Relaxed structures from a DFT study of Al(dmap)(CH3) adsorbed on Al-terminated θ-CuAl2(001) precovered with 10.9 O per nm²

They can include metastable forms and reference structures, such as a clean host or a free molecule. Learned potentials proposed many of the starting structures, and made any amorphous part.

A slab (Al80Cu30O20), relaxed in rev-vdW-DF2 with the first 60 atoms held:
130
Lattice="13.5152 0 0 0 13.5152 0 0 0 22.5" pbc="T T F"
Al 2.275 0.068 6
Al 5.474 0.428 6
Al 13.447 2.275 6
Al 3.131 2.635 6
Al 7.681 2.771 6
Al 10.88 3.131 6
Al 5.338 4.978 6
Al 8.537 5.338 6
Al 13.087 5.474 6
Al 2.771 5.834 6
Al 10.744 7.681 6
Al 0.428 8.041 6
Al 4.978 8.177 6
Al 8.177 8.537 6
Al 2.635 10.384 6
Al 5.834 10.744 6
Al 10.384 10.88 6
Al 0.068 11.24 6
Al 8.041 13.087 6
Al 11.24 13.447 6
Cu 0 0 7.218
Cu 9.461 1.352 7.218
Cu 5.406 2.703 7.218
Cu 1.352 4.055 7.218
Cu 10.812 5.406 7.218
Cu 6.758 6.758 7.218
Cu 2.703 8.109 7.218
Cu 12.164 9.461 7.218
Cu 8.109 10.812 7.218
Cu 4.055 12.164 7.218
Al 3.987 0.924 8.435
Al 7.186 1.284 8.435
Al 11.736 1.419 8.435
Al 1.419 1.779 8.435
Al 9.393 3.627 8.435
Al 12.591 3.987 8.435
Al 3.627 4.122 8.435
Al 6.826 4.482 8.435
Al 1.284 6.33 8.435
Al 4.482 6.69 8.435
Al 9.033 6.826 8.435
Al 12.232 7.186 8.435
Al 6.69 9.033 8.435
Al 9.889 9.393 8.435
Al 0.924 9.529 8.435
Al 4.122 9.889 8.435
Al 12.096 11.736 8.435
Al 1.779 12.096 8.435
Al 6.33 12.232 8.435
Al 9.529 12.591 8.435
Cu 0 0 9.653
Cu 9.461 1.352 9.653
Cu 5.406 2.703 9.653
Cu 1.352 4.055 9.653
Cu 10.812 5.406 9.653
Cu 6.758 6.758 9.653
Cu 2.703 8.109 9.653
Cu 12.164 9.461 9.653
Cu 8.109 10.812 9.653
Cu 4.055 12.164 9.653
Al 5.022 8.295 10.641
Al 0.143 11.188 10.721
Al 2.255 0.019 10.807
Al 5.586 0.387 10.806
Al 13.466 2.211 10.819
Al 3.114 2.602 10.847
Al 7.664 2.688 10.835
Al 8.269 8.532 10.821
Al 5.813 10.798 10.841
Al 8.571 5.276 10.875
Al 10.892 7.598 10.939
Al 0.333 8.012 10.861
Al 2.757 10.476 10.858
Al 10.276 10.76 10.887
Al 8.198 13.023 10.917
Al 11.248 13.391 10.892
Al 10.832 3.126 10.954
Al 13.017 5.304 10.987
Al 5.537 4.932 11.112
Al 2.442 5.963 11.055
O 4.042 5.741 12.034
Cu 6.993 6.751 12.035
Cu 2.45 8.373 12.024
Cu 12.084 9.537 12.047
Cu 9.489 1.317 12.075
Cu 7.974 10.761 12.054
Cu 4.108 12.246 12.135
Cu 13.436 13.256 12.115
Cu 5.333 2.607 12.166
Cu 1.35 3.935 12.156
Cu 10.738 5.386 12.156
Al 3.825 0.978 13.084
Al 7.328 1.529 13.339
Al 0.87 1.751 13.336
Al 3.592 4.421 13.422
Al 6.269 11.973 13.397
Al 1.879 12.508 13.388
O 5.915 7.613 13.519
Al 6.728 9.189 13.596
Al 0.734 9.587 13.641
Al 9.798 9.567 13.64
Al 3.764 10.218 13.649
Al 9.052 7.014 13.736
Al 12.121 7.117 13.653
Al 11.831 12.013 13.727
Al 9.202 12.832 13.684
Al 9.274 4.06 13.799
Al 12.215 4.077 13.779
Al 6.699 4.694 13.783
Al 1.106 6.187 13.767
Al 4.311 6.858 13.809
O 3.44 8.462 13.79
Al 11.143 1.643 13.898
O 12.71 10.446 13.877
O 2.266 0.765 14.071
O 12.85 2.347 14.099
O 7.686 3.157 14.133
O 0.299 7.857 14.074
O 10.12 11.257 14.126
O 7.393 13.311 14.144
O 10.627 7.938 14.226
O 2.035 10.815 14.186
O 5.082 5.155 14.347
O 2.759 5.896 14.314
O 8.316 8.651 14.267
O 5.524 10.43 14.268
O 8.29 5.531 14.414
O 12.983 5.576 14.407
O 10.885 13.495 14.467
O 10.673 3.307 14.593

A slab (Al80Cu30O20), relaxed in rev-vdW-DF2 with the first 60 atoms held:
130
Lattice="13.5152 0 0 0 13.5152 0 0 0 22.5" pbc="T T F"
Al 2.275 0.068 6
Al 5.474 0.428 6
Al 13.447 2.275 6
Al 3.131 2.635 6
Al 7.681 2.771 6
Al 10.88 3.131 6
Al 5.338 4.978 6
Al 8.537 5.338 6
Al 13.087 5.474 6
Al 2.771 5.834 6
Al 10.744 7.681 6
Al 0.428 8.041 6
Al 4.978 8.177 6
Al 8.177 8.537 6
Al 2.635 10.384 6
Al 5.834 10.744 6
Al 10.384 10.88 6
Al 0.068 11.24 6
Al 8.041 13.087 6
Al 11.24 13.447 6
Cu 0 0 7.218
Cu 9.461 1.352 7.218
Cu 5.406 2.703 7.218
Cu 1.352 4.055 7.218
Cu 10.812 5.406 7.218
Cu 6.758 6.758 7.218
Cu 2.703 8.109 7.218
Cu 12.164 9.461 7.218
Cu 8.109 10.812 7.218
Cu 4.055 12.164 7.218
Al 3.987 0.924 8.435
Al 7.186 1.284 8.435
Al 11.736 1.419 8.435
Al 1.419 1.779 8.435
Al 9.393 3.627 8.435
Al 12.591 3.987 8.435
Al 3.627 4.122 8.435
Al 6.826 4.482 8.435
Al 1.284 6.33 8.435
Al 4.482 6.69 8.435
Al 9.033 6.826 8.435
Al 12.232 7.186 8.435
Al 6.69 9.033 8.435
Al 9.889 9.393 8.435
Al 0.924 9.529 8.435
Al 4.122 9.889 8.435
Al 12.096 11.736 8.435
Al 1.779 12.096 8.435
Al 6.33 12.232 8.435
Al 9.529 12.591 8.435
Cu 0 0 9.653
Cu 9.461 1.352 9.653
Cu 5.406 2.703 9.653
Cu 1.352 4.055 9.653
Cu 10.812 5.406 9.653
Cu 6.758 6.758 9.653
Cu 2.703 8.109 9.653
Cu 12.164 9.461 9.653
Cu 8.109 10.812 9.653
Cu 4.055 12.164 9.653
Al 5.02 8.29 10.638
Al 2.278 0.014 10.804
Al 5.405 0.435 10.798
Al 3.1 2.591 10.841
Al 0.381 7.998 10.85
Al 8.18 8.624 10.842
Al 2.629 10.47 10.804
Al 5.835 10.786 10.835
Al 0.017 11.21 10.761
Al 8.004 13.101 10.8
Al 13.452 2.225 10.856
Al 7.644 2.665 10.864
Al 8.598 5.252 10.873
Al 10.327 10.83 10.893
Al 11.293 13.477 10.948
Al 10.782 3.11 10.994
Al 13.051 5.323 10.974
Al 2.54 5.926 11.04
Al 10.775 7.628 10.969
Al 5.597 4.915 11.079
O 4.147 5.731 12.039
Cu 7.043 6.716 12.04
Cu 2.573 8.35 11.988
Cu 9.41 1.217 12.139
Cu 5.259 2.621 12.127
Cu 12.107 9.405 12.052
Cu 8.003 10.954 12.113
Cu 4.086 12.12 12.055
Cu 0.098 13.249 12.137
Cu 1.402 3.938 12.153
Cu 10.809 5.385 12.156
Al 1.206 1.694 13.329
Al 4.367 0.708 13.383
Al 7.186 1.5 13.351
Al 3.779 4.347 13.404
Al 6.176 11.941 13.412
Al 2.065 12.451 13.424
Al 9.606 12.563 13.452
O 6.056 7.579 13.577
Al 6.908 9.14 13.555
Al 0.978 9.403 13.648
Al 3.888 10.127 13.631
Al 9.396 3.86 13.736
Al 12.435 3.929 13.708
Al 12.289 6.959 13.723
Al 10.183 9.34 13.722
Al 12.168 11.827 13.721
Al 11.432 1.467 13.77
Al 6.867 4.677 13.784
Al 1.25 5.989 13.81
Al 4.446 6.795 13.815
Al 9.303 6.85 13.758
O 3.532 8.374 13.78
O 12.96 10.243 13.875
O 6.11 0.15 14.102
O 2.618 0.673 14.088
O 13.111 2.214 14.074
O 7.736 3.077 14.125
O 0.484 7.674 14.061
O 8.562 8.55 14.097
O 10.456 11.047 14.126
O 2.201 10.73 14.205
O 5.251 5.119 14.335
O 2.919 5.78 14.333
O 5.628 10.343 14.255
O 11.208 13.312 14.334
O 10.865 3.117 14.438
O 8.489 5.394 14.412
O 10.839 7.727 14.444
O 13.115 5.414 14.457

A slab (Al80Cu30O20), relaxed in rev-vdW-DF2 with the first 60 atoms held:
130
Lattice="13.5152 0 0 0 13.5152 0 0 0 22.5" pbc="T T F"
Al 2.275 0.068 6
Al 5.474 0.428 6
Al 13.447 2.275 6
Al 3.131 2.635 6
Al 7.681 2.771 6
Al 10.88 3.131 6
Al 5.338 4.978 6
Al 8.537 5.338 6
Al 13.087 5.474 6
Al 2.771 5.834 6
Al 10.744 7.681 6
Al 0.428 8.041 6
Al 4.978 8.177 6
Al 8.177 8.537 6
Al 2.635 10.384 6
Al 5.834 10.744 6
Al 10.384 10.88 6
Al 0.068 11.24 6
Al 8.041 13.087 6
Al 11.24 13.447 6
Cu 0 0 7.218
Cu 9.461 1.352 7.218
Cu 5.406 2.703 7.218
Cu 1.352 4.055 7.218
Cu 10.812 5.406 7.218
Cu 6.758 6.758 7.218
Cu 2.703 8.109 7.218
Cu 12.164 9.461 7.218
Cu 8.109 10.812 7.218
Cu 4.055 12.164 7.218
Al 3.987 0.924 8.435
Al 7.186 1.284 8.435
Al 11.736 1.419 8.435
Al 1.419 1.779 8.435
Al 9.393 3.627 8.435
Al 12.591 3.987 8.435
Al 3.627 4.122 8.435
Al 6.826 4.482 8.435
Al 1.284 6.33 8.435
Al 4.482 6.69 8.435
Al 9.033 6.826 8.435
Al 12.232 7.186 8.435
Al 6.69 9.033 8.435
Al 9.889 9.393 8.435
Al 0.924 9.529 8.435
Al 4.122 9.889 8.435
Al 12.096 11.736 8.435
Al 1.779 12.096 8.435
Al 6.33 12.232 8.435
Al 9.529 12.591 8.435
Cu 0 0 9.653
Cu 9.461 1.352 9.653
Cu 5.406 2.703 9.653
Cu 1.352 4.055 9.653
Cu 10.812 5.406 9.653
Cu 6.758 6.758 9.653
Cu 2.703 8.109 9.653
Cu 12.164 9.461 9.653
Cu 8.109 10.812 9.653
Cu 4.055 12.164 9.653
Al 5.009 8.273 10.683
Al 2.358 0.198 10.768
Al 5.462 0.404 10.818
Al 13.5 2.285 10.844
Al 2.854 5.758 10.793
Al 2.645 10.376 10.794
Al 5.802 10.845 10.844
Al 8.021 13.08 10.757
Al 3.222 2.778 10.939
Al 7.725 2.796 10.885
Al 10.858 3.155 10.933
Al 8.608 5.474 10.922
Al 8.075 8.619 10.914
Al 11.383 0.139 10.998
Al 5.503 4.818 10.961
Al 13.124 5.499 10.96
Al 10.763 7.687 10.957
Al 0.399 8.202 10.972
Al 10.304 10.957 10.978
Al 13.441 11.257 10.982
Cu 6.616 6.714 12.015
Cu 2.794 7.94 11.975
Cu 9.475 1.353 12.062
Cu 5.497 2.541 12.096
Cu 1.4 4.075 12.073
Cu 10.866 5.356 12.137
Cu 7.931 10.934 12.148
Cu 3.952 12.152 12.089
Cu 0.223 13.502 12.118
Cu 12.025 9.54 12.152
Al 1.772 11.885 13.065
Al 1.265 1.905 13.345
Al 4.278 0.787 13.382
Al 5.96 11.758 13.465
Al 7.094 1.177 13.635
Al 6.746 8.852 13.563
Al 3.713 9.762 13.591
O 8.653 0.33 13.736
Al 11.659 1.122 13.687
Al 9.232 3.45 13.698
Al 3.508 3.798 13.671
Al 6.669 4.24 13.699
Al 9.188 6.579 13.688
Al 9.446 12.261 13.657
Al 12.253 3.762 13.776
Al 12.144 6.69 13.839
Al 10.085 9.088 13.816
Al 1.125 5.797 13.861
O 5.96 7.251 13.854
O 3.418 8.017 13.874
O 8.44 8.274 13.99
Al 0.418 9.31 13.983
O 1.993 10.292 13.997
O 2.983 1.964 14.134
O 8.323 5.068 14.146
Al 4.339 6.478 14.073
O 0.305 7.483 14.115
O 13.147 2.176 14.153
O 5.445 10.082 14.186
Al 11.864 11.249 14.201
O 11.203 12.95 14.2
O 5.833 13.486 14.214
O 10.773 2.749 14.325
O 7.604 2.763 14.328
O 5.056 4.737 14.298
O 2.786 5.447 14.42
O 10.674 7.446 14.515
O 10.118 10.735 14.535
O 13.006 5.19 14.565
O 13.028 10.343 15.07

A slab (Al80Cu30O20), relaxed in rev-vdW-DF2 with the first 60 atoms held:
130
Lattice="13.5152 0 0 0 13.5152 0 0 0 22.5" pbc="T T F"
Al 2.275 0.068 6
Al 5.474 0.428 6
Al 13.447 2.275 6
Al 3.131 2.635 6
Al 7.681 2.771 6
Al 10.88 3.131 6
Al 5.338 4.978 6
Al 8.537 5.338 6
Al 13.087 5.474 6
Al 2.771 5.834 6
Al 10.744 7.681 6
Al 0.428 8.041 6
Al 4.978 8.177 6
Al 8.177 8.537 6
Al 2.635 10.384 6
Al 5.834 10.744 6
Al 10.384 10.88 6
Al 0.068 11.24 6
Al 8.041 13.087 6
Al 11.24 13.447 6
Cu 0 0 7.218
Cu 9.461 1.352 7.218
Cu 5.406 2.703 7.218
Cu 1.352 4.055 7.218
Cu 10.812 5.406 7.218
Cu 6.758 6.758 7.218
Cu 2.703 8.109 7.218
Cu 12.164 9.461 7.218
Cu 8.109 10.812 7.218
Cu 4.055 12.164 7.218
Al 3.987 0.924 8.435
Al 7.186 1.284 8.435
Al 11.736 1.419 8.435
Al 1.419 1.779 8.435
Al 9.393 3.627 8.435
Al 12.591 3.987 8.435
Al 3.627 4.122 8.435
Al 6.826 4.482 8.435
Al 1.284 6.33 8.435
Al 4.482 6.69 8.435
Al 9.033 6.826 8.435
Al 12.232 7.186 8.435
Al 6.69 9.033 8.435
Al 9.889 9.393 8.435
Al 0.924 9.529 8.435
Al 4.122 9.889 8.435
Al 12.096 11.736 8.435
Al 1.779 12.096 8.435
Al 6.33 12.232 8.435
Al 9.529 12.591 8.435
Cu 0 0 9.653
Cu 9.461 1.352 9.653
Cu 5.406 2.703 9.653
Cu 1.352 4.055 9.653
Cu 10.812 5.406 9.653
Cu 6.758 6.758 9.653
Cu 2.703 8.109 9.653
Cu 12.164 9.461 9.653
Cu 8.109 10.812 9.653
Cu 4.055 12.164 9.653
Al 4.987 8.25 10.705
Al 2.312 0.169 10.82
Al 5.443 0.421 10.817
Al 13.476 2.259 10.84
Al 2.789 5.788 10.843
Al 2.689 10.365 10.843
Al 5.798 10.832 10.849
Al 0.038 11.235 10.829
Al 8.006 13.086 10.751
Al 3.199 2.745 10.926
Al 7.698 2.791 10.865
Al 10.849 3.154 10.937
Al 5.447 4.854 10.944
Al 8.598 5.455 10.927
Al 13.1 5.465 10.935
Al 10.676 7.666 10.937
Al 0.441 8.123 10.892
Al 8.03 8.633 10.928
Al 11.367 0.092 10.996
Al 10.301 10.966 10.96
Cu 9.472 1.357 12.046
Cu 6.641 6.699 12.024
Cu 2.717 8.034 12.002
Cu 11.998 9.429 12.034
Cu 5.47 2.58 12.096
Cu 1.363 4.035 12.061
Cu 10.87 5.368 12.147
Cu 3.973 12.17 12.101
Cu 7.938 10.955 12.152
Cu 0.127 13.347 12.193
Al 1.812 11.896 13.119
Al 1.287 1.866 13.312
Al 4.293 0.803 13.384
Al 6 11.804 13.468
Al 7.096 1.255 13.608
Al 6.8 8.885 13.573
Al 0.818 9.075 13.578
Al 3.787 9.787 13.619
O 8.643 0.393 13.716
Al 11.633 1.218 13.671
Al 9.293 3.562 13.667
Al 3.591 3.788 13.652
Al 12.33 3.776 13.726
Al 6.732 4.35 13.674
Al 9.246 6.651 13.688
Al 12.03 11.57 13.686
Al 9.46 12.335 13.659
O 5.989 7.295 13.849
Al 10.135 9.146 13.785
Al 1.155 5.699 13.855
Al 12.193 6.658 13.867
O 3.446 8.041 13.915
O 12.879 10.035 13.928
O 8.496 8.337 14.04
O 2.99 1.965 14.128
O 13.174 2.165 14.121
Al 4.374 6.495 14.076
O 0.377 7.385 14.072
O 2.078 10.337 14.105
O 5.858 0.024 14.21
O 7.657 2.851 14.249
O 8.379 5.158 14.181
O 5.506 10.12 14.207
O 11.166 13.098 14.23
O 10.812 2.825 14.301
O 5.118 4.774 14.313
O 10.339 10.831 14.312
O 2.836 5.423 14.386
O 10.764 7.531 14.489
O 13.031 5.161 14.609

A slab (Al81C6Cu30H15NO21), relaxed in rev-vdW-DF2 with the first 60 atoms held:
154
Lattice="13.5152 0 0 0 13.5152 0 0 0 27.5" pbc="T T F"
Al 2.275 0.068 6
Al 5.474 0.428 6
Al 13.447 2.275 6
Al 3.131 2.635 6
Al 7.681 2.771 6
Al 10.88 3.131 6
Al 5.338 4.978 6
Al 8.537 5.338 6
Al 13.087 5.474 6
Al 2.771 5.834 6
Al 10.744 7.681 6
Al 0.428 8.041 6
Al 4.978 8.177 6
Al 8.177 8.537 6
Al 2.635 10.384 6
Al 5.834 10.744 6
Al 10.384 10.88 6
Al 0.068 11.24 6
Al 8.041 13.087 6
Al 11.24 13.447 6
Cu 0 0 7.218
Cu 9.461 1.352 7.218
Cu 5.406 2.703 7.218
Cu 1.352 4.055 7.218
Cu 10.812 5.406 7.218
Cu 6.758 6.758 7.218
Cu 2.703 8.109 7.218
Cu 12.164 9.461 7.218
Cu 8.109 10.812 7.218
Cu 4.055 12.164 7.218
Al 3.987 0.924 8.435
Al 7.186 1.284 8.435
Al 11.736 1.419 8.435
Al 1.419 1.779 8.435
Al 9.393 3.627 8.435
Al 12.591 3.987 8.435
Al 3.627 4.122 8.435
Al 6.826 4.482 8.435
Al 1.284 6.33 8.435
Al 4.482 6.69 8.435
Al 9.033 6.826 8.435
Al 12.232 7.186 8.435
Al 6.69 9.033 8.435
Al 9.889 9.393 8.435
Al 0.924 9.529 8.435
Al 4.122 9.889 8.435
Al 12.096 11.736 8.435
Al 1.779 12.096 8.435
Al 6.33 12.232 8.435
Al 9.529 12.591 8.435
Cu 0 0 9.653
Cu 9.461 1.352 9.653
Cu 5.406 2.703 9.653
Cu 1.352 4.055 9.653
Cu 10.812 5.406 9.653
Cu 6.758 6.758 9.653
Cu 2.703 8.109 9.653
Cu 12.164 9.461 9.653
Cu 8.109 10.812 9.653
Cu 4.055 12.164 9.653
Al 5.011 8.314 10.644
Al 2.273 0.014 10.775
Al 5.648 0.392 10.802
Al 13.484 2.164 10.836
Al 3.108 2.595 10.794
Al 7.665 2.829 10.781
Al 10.908 3.119 10.82
Al 8.277 8.547 10.791
Al 5.842 10.832 10.809
Al 0.141 11.136 10.797
Al 8.643 5.373 10.896
Al 13.052 5.374 10.866
Al 2.799 10.48 10.889
Al 10.358 10.902 10.929
Al 11.259 0.104 10.967
Al 10.887 7.619 10.973
Al 0.295 8.047 10.981
Al 8.252 13.039 10.966
Al 5.472 4.912 11.086
Al 2.406 5.948 11.061
Cu 9.383 1.58 12.037
Cu 6.918 6.7 12.011
Cu 2.539 8.327 11.964
Cu 5.37 2.597 12.113
O 3.986 5.681 12.071
Cu 8.013 10.724 12.075
Cu 4.124 12.31 12.13
Cu 0.007 13.241 12.067
Cu 1.284 3.762 12.205
Cu 10.852 5.219 12.191
Cu 12.108 9.692 12.234
Al 3.775 1.107 13.071
Al 7.221 1.285 13.292
Al 6.163 11.81 13.378
Al 1.986 12.631 13.394
Al 0.689 1.657 13.475
Al 3.413 4.402 13.466
O 5.883 7.525 13.537
Al 6.815 9.027 13.521
Al 12.955 4.716 13.602
Al 3.705 10.122 13.614
Al 11.033 1.254 13.733
Al 9.316 6.569 13.706
Al 9.885 9.216 13.688
Al 6.634 4.37 13.764
Al 4.365 6.717 13.831
Al 12.473 7.87 13.811
Al 8.937 12.242 13.776
Al 9.179 3.403 13.897
O 13.499 6.391 13.939
Al 1.608 7.276 14.042
O 8.397 8.201 14.027
O 3.284 8.333 13.959
O 2.257 0.849 14.11
O 5.497 10.238 14.183
Al 11.497 11.555 14.203
O 7.298 13.107 14.159
O 10.533 13.099 14.225
O 7.455 2.795 14.308
O 5.05 4.999 14.331
O 8.36 5.095 14.266
Al 0.48 10.309 14.326
O 2.149 10.999 14.27
O 12.656 1.791 14.381
O 2.762 5.94 14.373
O 10.771 7.677 14.384
O 9.876 10.774 14.577
O 0.499 8.59 14.724
O 10.341 2.542 14.964
O 12.9 11.339 15.164
O 12.769 4.224 15.433
Al 11.882 2.652 15.928
H 13.212 6.15 16.076
H 9.206 4.503 16.476
C 12.968 5.176 16.52
H 10.955 5.857 16.48
H 12.731 0.356 16.682
H 1.556 4.802 16.755
C 12.361 1.239 17.227
C 11.611 5.339 17.197
C 9.525 4.102 17.444
C 0.641 4.735 17.363
N 11.002 4.024 17.513
H 9.101 3.096 17.565
H 0.547 3.698 17.713
H 11.493 0.902 17.818
H 13.145 1.509 17.954
H 11.686 5.976 18.098
H 9.134 4.76 18.242
H 0.76 5.395 18.235
C 11.356 3.617 18.893
H 12.439 3.531 19.01
H 10.904 2.645 19.116
H 10.975 4.366 19.611

A slab (Al81C6Cu30H15NO21), relaxed in rev-vdW-DF2 with the first 60 atoms held:
154
Lattice="13.5152 0 0 0 13.5152 0 0 0 27.5" pbc="T T F"
Al 2.275 0.068 6
Al 5.474 0.428 6
Al 13.447 2.275 6
Al 3.131 2.635 6
Al 7.681 2.771 6
Al 10.88 3.131 6
Al 5.338 4.978 6
Al 8.537 5.338 6
Al 13.087 5.474 6
Al 2.771 5.834 6
Al 10.744 7.681 6
Al 0.428 8.041 6
Al 4.978 8.177 6
Al 8.177 8.537 6
Al 2.635 10.384 6
Al 5.834 10.744 6
Al 10.384 10.88 6
Al 0.068 11.24 6
Al 8.041 13.087 6
Al 11.24 13.447 6
Cu 0 0 7.218
Cu 9.461 1.352 7.218
Cu 5.406 2.703 7.218
Cu 1.352 4.055 7.218
Cu 10.812 5.406 7.218
Cu 6.758 6.758 7.218
Cu 2.703 8.109 7.218
Cu 12.164 9.461 7.218
Cu 8.109 10.812 7.218
Cu 4.055 12.164 7.218
Al 3.987 0.924 8.435
Al 7.186 1.284 8.435
Al 11.736 1.419 8.435
Al 1.419 1.779 8.435
Al 9.393 3.627 8.435
Al 12.591 3.987 8.435
Al 3.627 4.122 8.435
Al 6.826 4.482 8.435
Al 1.284 6.33 8.435
Al 4.482 6.69 8.435
Al 9.033 6.826 8.435
Al 12.232 7.186 8.435
Al 6.69 9.033 8.435
Al 9.889 9.393 8.435
Al 0.924 9.529 8.435
Al 4.122 9.889 8.435
Al 12.096 11.736 8.435
Al 1.779 12.096 8.435
Al 6.33 12.232 8.435
Al 9.529 12.591 8.435
Cu 0 0 9.653
Cu 9.461 1.352 9.653
Cu 5.406 2.703 9.653
Cu 1.352 4.055 9.653
Cu 10.812 5.406 9.653
Cu 6.758 6.758 9.653
Cu 2.703 8.109 9.653
Cu 12.164 9.461 9.653
Cu 8.109 10.812 9.653
Cu 4.055 12.164 9.653
Al 5.043 8.331 10.663
Al 0.138 11.156 10.678
Al 5.508 0.44 10.801
Al 13.419 2.216 10.795
Al 3.046 2.572 10.794
Al 7.652 2.777 10.794
Al 0.426 7.975 10.828
Al 8.081 13.094 10.781
Al 2.21 13.492 10.802
Al 10.827 3.143 10.928
Al 8.57 5.349 10.926
Al 10.825 7.608 10.914
Al 8.201 8.611 10.887
Al 2.74 10.49 10.858
Al 5.882 10.854 10.878
Al 13.034 5.335 10.972
Al 2.456 5.895 11.028
Al 10.329 10.717 10.997
Al 11.201 13.459 10.951
Al 5.537 4.974 11.116
Cu 2.677 8.356 11.922
Cu 9.371 1.39 12.032
Cu 12.207 9.406 12.046
Cu 5.181 2.649 12.143
O 4.017 5.736 12.073
Cu 6.949 6.813 12.062
Cu 4.091 12.264 12.109
Cu 1.268 3.86 12.187
Cu 10.781 5.367 12.158
Cu 8.1 10.962 12.176
Cu 13.351 13.071 12.173
Al 3.687 0.995 13.04
Al 0.706 1.625 13.315
Al 7.129 1.706 13.289
Al 1.89 12.395 13.349
Al 3.709 4.367 13.43
Al 6.166 12.044 13.396
Al 8.839 13.035 13.504
O 5.804 7.717 13.581
Al 6.787 9.208 13.569
Al 3.842 10.18 13.598
Al 12.178 6.911 13.718
Al 9.113 7.051 13.685
Al 1.212 9.116 13.735
Al 9.981 9.598 13.715
Al 12.121 3.879 13.782
Al 9.251 4.106 13.78
Al 6.759 4.892 13.803
O 13.147 9.918 13.78
Al 10.849 1.503 13.945
Al 1.069 5.737 13.87
Al 4.247 6.844 13.867
O 3.225 8.435 13.939
O 0.431 7.459 14.02
Al 12.457 11.523 13.959
O 7.098 0.001 14.084
O 2.151 0.693 14.054
O 12.64 2.09 14.116
O 7.619 3.284 14.095
O 10.726 7.875 14.215
O 8.411 8.709 14.233
O 2.181 10.756 14.197
O 5.561 10.439 14.257
O 5.128 5.221 14.386
O 2.771 5.745 14.354
O 8.374 5.609 14.473
O 10.732 11.036 14.462
O 10.546 3.222 14.608
O 12.899 5.307 14.55
O 10.079 0.079 14.822
O 12.444 12.101 15.777
Al 10.576 12.231 15.936
H 1.576 11.453 16.244
H 0.27 0.068 16.336
H 8.645 10.578 16.332
H 12.154 1.525 16.366
C 13.346 12.654 16.748
H 10.499 1.928 16.891
C 9.191 11.285 16.979
C 0.939 11.68 17.107
C 11.447 1.473 17.202
H 8.438 11.95 17.43
H 0.506 10.736 17.473
N 11.22 0.072 17.611
H 9.61 10.674 17.797
H 1.572 12.107 17.901
H 11.864 2.056 18.045
C 12.501 12.954 17.985
H 9.343 0.511 18.47
H 12.265 11.998 18.482
H 13.063 0.069 18.701
C 10.305 0.076 18.77
H 10.137 12.568 19.122
H 10.729 0.681 19.592
